Computed properties of KCdGaTe3 (P1)

This crystal was built from AgCdGaTe3 (Cm; itself a constructed crystal) by replacing Ag by Au, then replacing Au by K.

The geometry is from PBEsol (our DFT code, 420 eV cutoff). Single-point runs followed with the hybrid HSE06 (VASP), the hybrid TPSSh (VASP) and LDA (VASP).

Computing times, on virtual CPUs of a shared AMD EPYC server
Method | k-points | One run
PBEsol (our DFT code) | 6×6×5 | 2 min on 1 CPU
LDA (VASP) | 6×6×5 | not given
TPSSh (VASP) | 4×4×3 | not given
HSE06 (VASP) | 4×4×3 | not given
One run is the wall time to compute the 6-atom cell from scratch, at fixed geometry with those k-points, plus any analysis of its bands, orbitals and charges, which differs between methods.

Spin-orbit coupling is left out of the properties listed below, though the crystal holds Te. TPSSh is a global hybrid on the meta-GGA TPSS.

The crystal is triclinic (P1). Its primitive cell in POSCAR format:
KCdGaTe3
1.0
-4.7613 2.182 -6.1207
-4.7737 -2.2722 -6.1446
-3.1887 0.0237 6.4662
Ga K Cd Te
1 1 1 3
Direct
0.6646 0.6585 0.6844
0.9928 0.0216 0.028
0.3303 0.3145 0.3195
0.1982 0.1873 0.5074
0.4839 0.5054 0.6718
0.8055 0.788 0.0674

K has 4 Te at 3.34 to 3.41 Å; Cd has 4 Te at 2.77 to 2.88 Å; Ga has 4 Te at 2.55 to 2.72 Å.

Property | Method and value
Band gap (eV) | PBEsol gives 0.29, HSE06 gives 1.07, TPSSh gives 1.03, LDA gives 0.20
Formation energy (eV/atom) | PBEsol gives −0.455
Volume per atom (Å³) | PBEsol gives 37.40
Highest TO phonon at Γ (cm⁻¹) | PBEsol gives 219

r2SCAN in our DFT code has no result, as its relaxation didn't settle in 14 steps. The machine-learned potential MACE-MPA-0 has no result, as it relaxes the crystal to another structure.

At 0 K, PBEsol finds a vibration that is very soft or unstable.